Relaxed structures from a DFT study of these cases:
- Sn on Mo's site in MoSi2 (I4/mmm)
- Sn on Si's site in MoSi2 (I4/mmm)

They can include metastable forms and reference structures, such as a clean host or a free molecule. Learned potentials proposed many of the starting structures, and made any amorphous part.

A periodic cell (Mo74Si150Sn), relaxed in r2SCAN:
225
Lattice="-16.0086 0 0 0 16.0086 0 -8.0043 8.0043 -11.7282" pbc="T T T"
Si -19.19 9.618 -10.433
Si -16.009 9.609 -10.44
Si -12.828 9.618 -10.433
Si -22.284 9.733 -10.404
Si -9.733 9.733 -10.404
Si -22.399 12.828 -10.433
Si -19.188 12.829 -10.438
Si -16.009 12.814 -10.439
Si -12.829 12.829 -10.438
Si -9.618 12.828 -10.433
Si -22.408 16.009 -10.44
Si -19.204 16.009 -10.439
Si -16.009 16.009 -10.438
Si -12.814 16.009 -10.439
Si -9.609 16.009 -10.44
Si -22.399 19.19 -10.433
Si -19.188 19.188 -10.438
Si -16.009 19.204 -10.439
Si -12.829 19.188 -10.438
Si -9.618 19.19 -10.433
Si -22.284 22.284 -10.404
Si -9.733 22.284 -10.404
Si -19.19 22.399 -10.433
Si -16.009 22.408 -10.44
Si -12.828 22.399 -10.433
Si -20.798 8.004 -9.112
Si -17.605 8.004 -9.103
Si -14.412 8.004 -9.103
Si -11.22 8.004 -9.112
Si -20.775 11.242 -9.087
Si -17.601 11.212 -9.104
Si -14.416 11.212 -9.104
Si -11.242 11.242 -9.087
Si -8.004 11.22 -9.112
Si -20.806 14.416 -9.104
Si -17.605 14.412 -9.102
Si -14.412 14.412 -9.102
Si -11.212 14.416 -9.104
Si -8.004 14.412 -9.103
Si -20.806 17.601 -9.104
Si -17.605 17.605 -9.102
Si -14.412 17.605 -9.102
Si -11.212 17.601 -9.104
Si -8.004 17.605 -9.103
Si -20.775 20.775 -9.087
Si -17.601 20.806 -9.104
Si -14.416 20.806 -9.104
Si -11.242 20.775 -9.087
Si -8.004 20.798 -9.112
Si -8.004 8.004 -8.988
Mo -19.209 6.401 -7.819
Mo -16.009 6.403 -7.819
Mo -12.808 6.401 -7.819
Mo -9.609 6.399 -7.835
Mo -6.399 6.399 -7.835
Mo -19.209 9.607 -7.819
Mo -16.009 9.606 -7.819
Mo -12.808 9.607 -7.819
Mo -9.609 9.609 -7.835
Mo -6.399 9.609 -7.835
Mo -19.206 12.812 -7.815
Mo -16.009 12.81 -7.813
Mo -12.812 12.812 -7.815
Mo -9.607 12.808 -7.819
Mo -6.401 12.808 -7.819
Mo -19.207 16.009 -7.813
Mo -16.009 16.009 -7.807
Mo -12.81 16.009 -7.813
Mo -9.606 16.009 -7.819
Mo -6.403 16.009 -7.819
Mo -19.206 19.206 -7.815
Mo -16.009 19.207 -7.813
Mo -12.812 19.206 -7.815
Mo -9.607 19.209 -7.819
Mo -6.401 19.209 -7.819
Si -17.608 4.803 -6.53
Si -14.409 4.803 -6.53
Si -11.207 4.801 -6.526
Si -8.004 4.793 -6.531
Si -4.801 4.801 -6.526
Si -17.607 8.004 -6.53
Si -14.41 8.004 -6.53
Si -11.215 8.004 -6.531
Si -8.004 8.004 -6.509
Si -4.793 8.004 -6.531
Si -17.608 11.205 -6.53
Si -14.409 11.205 -6.53
Si -11.207 11.207 -6.526
Si -8.004 11.215 -6.531
Si -4.801 11.207 -6.526
Si -17.611 14.406 -6.527
Si -14.406 14.406 -6.527
Si -11.205 14.409 -6.53
Si -8.004 14.41 -6.53
Si -4.803 14.409 -6.53
Si -17.611 17.611 -6.527
Si -14.406 17.611 -6.527
Si -11.205 17.608 -6.53
Si -8.004 17.607 -6.53
Si -4.803 17.608 -6.53
Si -19.209 6.404 -5.198
Si -16.009 6.406 -5.198
Si -12.808 6.404 -5.198
Si -9.607 6.402 -5.202
Si -6.402 6.402 -5.202
Si -19.209 9.604 -5.198
Si -16.009 9.603 -5.198
Si -12.808 9.604 -5.198
Si -9.607 9.607 -5.202
Si -6.402 9.607 -5.202
Si -19.212 12.805 -5.202
Si -16.009 12.798 -5.197
Si -12.805 12.805 -5.202
Si -9.604 12.808 -5.198
Si -6.404 12.808 -5.198
Si -19.22 16.009 -5.197
Si -16.009 16.009 -5.219
Si -12.798 16.009 -5.197
Si -9.603 16.009 -5.198
Si -6.406 16.009 -5.198
Si -19.212 19.212 -5.202
Si -16.009 19.22 -5.197
Si -12.805 19.212 -5.202
Si -9.604 19.209 -5.198
Si -6.404 19.209 -5.198
Mo -17.612 4.804 -3.91
Mo -14.406 4.804 -3.91
Mo -11.201 4.807 -3.913
Mo -8.004 4.806 -3.915
Mo -4.807 4.807 -3.913
Mo -17.61 8.004 -3.909
Mo -14.407 8.004 -3.909
Mo -11.203 8.004 -3.915
Mo -8.004 8.004 -3.921
Mo -4.806 8.004 -3.915
Mo -17.612 11.204 -3.91
Mo -14.406 11.204 -3.91
Mo -11.201 11.201 -3.913
Mo -8.004 11.203 -3.915
Mo -4.807 11.201 -3.913
Mo -17.614 14.404 -3.893
Mo -14.404 14.404 -3.893
Mo -11.204 14.406 -3.91
Mo -8.004 14.407 -3.909
Mo -4.804 14.406 -3.91
Mo -17.614 17.614 -3.893
Mo -14.404 17.614 -3.893
Mo -11.204 17.612 -3.91
Mo -8.004 17.61 -3.909
Mo -4.804 17.612 -3.91
Si -16.009 16.009 -2.74
Si -16.009 3.215 -2.616
Si -12.771 3.238 -2.641
Si -9.597 3.207 -2.624
Si -6.412 3.207 -2.624
Si -3.238 3.238 -2.641
Si -16.009 6.408 -2.626
Si -12.801 6.412 -2.624
Si -9.601 6.408 -2.626
Si -6.408 6.408 -2.626
Si -3.207 6.412 -2.624
Si -16.009 9.601 -2.626
Si -12.801 9.597 -2.624
Si -9.601 9.601 -2.626
Si -6.408 9.601 -2.626
Si -3.207 9.597 -2.624
Si -16.009 12.793 -2.616
Si -12.771 12.771 -2.641
Si -9.597 12.801 -2.624
Si -6.412 12.801 -2.624
Si -3.238 12.771 -2.641
Si -12.793 16.009 -2.616
Si -9.601 16.009 -2.626
Si -6.408 16.009 -2.626
Si -3.215 16.009 -2.616
Si -11.185 1.614 -1.295
Si -8.004 1.605 -1.288
Si -4.823 1.614 -1.295
Si -14.279 1.729 -1.325
Si -1.729 1.729 -1.325
Si -14.395 4.823 -1.295
Si -11.183 4.825 -1.29
Si -8.004 4.809 -1.289
Si -4.825 4.825 -1.29
Si -1.614 4.823 -1.295
Si -14.403 8.004 -1.288
Si -11.199 8.004 -1.289
Si -8.004 8.004 -1.291
Si -4.809 8.004 -1.289
Si -1.605 8.004 -1.288
Si -14.395 11.185 -1.295
Si -11.183 11.183 -1.29
Si -8.004 11.199 -1.289
Si -4.825 11.183 -1.29
Si -1.614 11.185 -1.295
Si -14.279 14.279 -1.325
Si -1.729 14.279 -1.325
Si -11.185 14.395 -1.295
Si -8.004 14.403 -1.288
Si -4.823 14.395 -1.295
Mo -12.811 0 0
Mo -9.622 0 0
Mo -6.387 0 0
Mo -3.197 0 0
Sn 0 0 0
Mo -12.779 3.23 0
Mo -9.601 3.206 0
Mo -6.407 3.206 0
Mo -3.23 3.23 0
Mo 0 3.197 0
Mo -12.802 6.407 0
Mo -9.6 6.408 0
Mo -6.408 6.408 0
Mo -3.206 6.407 0
Mo 0 6.387 0
Mo -12.802 9.601 0
Mo -9.6 9.6 0
Mo -6.408 9.6 0
Mo -3.206 9.601 0
Mo 0 9.622 0
Mo -12.779 12.779 0
Mo -9.601 12.802 0
Mo -6.407 12.802 0
Mo -3.23 12.779 0
Mo 0 12.811 0

A periodic cell (Mo75Si149Sn), relaxed in r2SCAN:
225
Lattice="-16.0086 0 0 0 16.0086 0 -8.0043 8.0043 -11.7282" pbc="T T T"
Mo -23.971 8.046 -11.689
Mo -11.248 8.046 -11.689
Mo -23.971 20.769 -11.689
Mo -11.248 20.769 -11.689
Si -22.403 9.614 -10.43
Si -19.209 9.606 -10.44
Si -16.01 9.606 -10.44
Si -12.816 9.614 -10.43
Si -9.605 9.614 -10.43
Si -22.412 12.808 -10.44
Si -19.209 12.808 -10.441
Si -16.01 12.808 -10.441
Si -12.807 12.808 -10.44
Si -9.605 12.808 -10.439
Si -22.412 16.007 -10.44
Si -19.209 16.007 -10.441
Si -16.01 16.007 -10.441
Si -12.807 16.007 -10.44
Si -9.605 16.007 -10.439
Si -22.403 19.201 -10.43
Si -19.209 19.21 -10.44
Si -16.01 19.21 -10.44
Si -12.816 19.201 -10.43
Si -9.605 19.202 -10.43
Si -22.403 22.412 -10.43
Si -19.209 22.412 -10.439
Si -16.01 22.412 -10.439
Si -12.816 22.412 -10.43
Si -9.605 22.412 -10.385
Si -20.809 8.005 -9.104
Si -17.609 8.004 -9.107
Si -14.41 8.005 -9.104
Si -11.214 8.013 -9.097
Si -7.996 8.013 -9.097
Si -20.809 11.208 -9.107
Si -17.609 11.206 -9.108
Si -14.41 11.208 -9.107
Si -11.207 11.209 -9.104
Si -8.003 11.209 -9.104
Si -20.812 14.408 -9.108
Si -17.609 14.408 -9.11
Si -14.407 14.408 -9.108
Si -11.206 14.408 -9.107
Si -8.005 14.408 -9.107
Si -20.809 17.607 -9.107
Si -17.609 17.61 -9.108
Si -14.41 17.607 -9.107
Si -11.207 17.607 -9.104
Si -8.003 17.607 -9.104
Si -20.809 20.81 -9.104
Si -17.609 20.811 -9.107
Si -14.41 20.81 -9.104
Si -11.214 20.803 -9.097
Si -7.996 20.803 -9.097
Mo -19.209 6.403 -7.818
Mo -16.009 6.403 -7.818
Mo -12.81 6.403 -7.812
Mo -9.605 6.403 -7.814
Mo -6.4 6.403 -7.812
Mo -19.21 9.605 -7.819
Mo -16.009 9.605 -7.819
Mo -12.81 9.609 -7.814
Mo -9.605 9.609 -7.812
Mo -6.4 9.609 -7.814
Mo -19.213 12.804 -7.825
Mo -16.006 12.804 -7.825
Mo -12.806 12.807 -7.819
Mo -9.605 12.808 -7.818
Mo -6.404 12.807 -7.819
Mo -19.213 16.011 -7.825
Mo -16.006 16.011 -7.825
Mo -12.806 16.008 -7.819
Mo -9.605 16.008 -7.818
Mo -6.404 16.008 -7.819
Mo -19.21 19.211 -7.819
Mo -16.009 19.211 -7.819
Mo -12.81 19.207 -7.814
Mo -9.605 19.207 -7.812
Mo -6.4 19.207 -7.814
Si -17.609 4.804 -6.531
Si -14.409 4.803 -6.53
Si -11.207 4.802 -6.528
Si -8.004 4.802 -6.528
Si -4.802 4.803 -6.53
Si -17.609 8.003 -6.531
Si -14.409 8.004 -6.53
Si -11.207 8.005 -6.528
Si -8.004 8.005 -6.528
Si -4.802 8.004 -6.53
Si -17.609 11.203 -6.534
Si -14.406 11.205 -6.533
Si -11.206 11.207 -6.53
Si -8.005 11.207 -6.53
Si -4.804 11.205 -6.533
Si -17.609 14.408 -6.549
Si -14.404 14.408 -6.534
Si -11.205 14.408 -6.531
Si -8.005 14.408 -6.531
Si -4.806 14.408 -6.534
Si -17.609 17.613 -6.534
Si -14.406 17.611 -6.533
Si -11.206 17.608 -6.53
Si -8.005 17.608 -6.53
Si -4.804 17.611 -6.533
Si -19.211 6.403 -5.197
Si -16.008 6.403 -5.197
Si -12.807 6.403 -5.196
Si -9.605 6.403 -5.195
Si -6.403 6.403 -5.196
Si -19.212 9.6 -5.2
Si -16.007 9.6 -5.2
Si -12.801 9.599 -5.2
Si -9.605 9.605 -5.196
Si -6.409 9.599 -5.2
Si -19.21 12.807 -5.215
Si -16.009 12.807 -5.215
Si -12.802 12.806 -5.2
Si -9.605 12.807 -5.197
Si -6.408 12.806 -5.2
Si -19.21 16.009 -5.215
Si -16.009 16.009 -5.215
Si -12.802 16.01 -5.2
Si -9.605 16.009 -5.197
Si -6.408 16.01 -5.2
Si -19.212 19.215 -5.2
Si -16.007 19.215 -5.2
Si -12.801 19.216 -5.2
Si -9.605 19.21 -5.196
Si -6.409 19.216 -5.2
Mo -17.609 14.408 -3.99
Mo -17.609 4.804 -3.909
Mo -14.407 4.804 -3.909
Mo -11.205 4.804 -3.908
Mo -8.005 4.804 -3.908
Mo -4.804 4.804 -3.909
Mo -17.609 8.003 -3.909
Mo -14.407 8.003 -3.909
Mo -11.205 8.003 -3.908
Mo -8.005 8.003 -3.908
Mo -4.804 8.003 -3.909
Mo -17.609 11.199 -3.914
Mo -14.399 11.197 -3.917
Mo -11.205 11.205 -3.909
Mo -8.005 11.205 -3.909
Mo -4.812 11.197 -3.917
Mo -14.401 14.408 -3.914
Mo -11.205 14.408 -3.909
Mo -8.006 14.408 -3.909
Mo -4.81 14.408 -3.914
Mo -17.609 17.617 -3.914
Mo -14.399 17.619 -3.917
Mo -11.205 17.61 -3.909
Mo -8.005 17.61 -3.909
Mo -4.812 17.619 -3.917
Si -15.951 12.749 -2.661
Si -3.26 12.749 -2.661
Si -15.951 16.067 -2.661
Si -3.26 16.067 -2.661
Si -16.009 3.208 -2.621
Si -12.803 3.206 -2.622
Si -9.605 3.202 -2.621
Si -6.407 3.206 -2.622
Si -3.202 3.208 -2.621
Si -16.009 6.403 -2.621
Si -12.806 6.403 -2.621
Si -9.605 6.403 -2.62
Si -6.404 6.403 -2.621
Si -3.202 6.403 -2.621
Si -16.009 9.599 -2.621
Si -12.803 9.601 -2.622
Si -9.605 9.604 -2.621
Si -6.407 9.601 -2.622
Si -3.202 9.599 -2.621
Si -12.8 12.807 -2.621
Si -9.605 12.807 -2.621
Si -6.41 12.807 -2.621
Si -12.8 16.008 -2.621
Si -9.605 16.008 -2.621
Si -6.41 16.008 -2.621
Si -14.394 1.615 -1.282
Si -11.204 1.602 -1.287
Si -8.007 1.602 -1.287
Si -4.817 1.615 -1.282
Si -1.601 1.605 -1.281
Si -14.407 4.805 -1.287
Si -11.205 4.804 -1.288
Si -8.005 4.804 -1.288
Si -4.803 4.805 -1.287
Si -1.601 4.804 -1.286
Si -14.407 8.002 -1.287
Si -11.205 8.003 -1.288
Si -8.005 8.003 -1.288
Si -4.803 8.002 -1.287
Si -1.601 8.003 -1.286
Si -14.394 11.192 -1.282
Si -11.204 11.205 -1.287
Si -8.007 11.205 -1.287
Si -4.817 11.192 -1.282
Si -1.601 11.202 -1.281
Si -14.403 14.408 -1.281
Si -11.205 14.408 -1.286
Si -8.005 14.408 -1.286
Si -4.807 14.408 -1.281
Sn -1.601 14.408 -1.332
Mo -12.8 0.001 0.001
Mo -9.605 0.001 0.001
Mo -6.411 0.001 0.001
Mo -12.803 3.205 0.001
Mo -9.605 3.202 0
Mo -6.407 3.205 0.001
Mo -3.203 3.209 0.001
Mo 0.001 3.209 0.001
Mo -12.806 6.403 0
Mo -9.605 6.403 -0.001
Mo -6.404 6.403 0
Mo -3.202 6.403 0.001
Mo 0.001 6.403 0.001
Mo -12.803 9.602 0.001
Mo -9.605 9.604 0
Mo -6.407 9.602 0.001
Mo -3.203 9.598 0.001
Mo 0.001 9.598 0.001
Mo -12.8 12.805 0.001
Mo -9.605 12.806 0.001
Mo -6.411 12.805 0.001
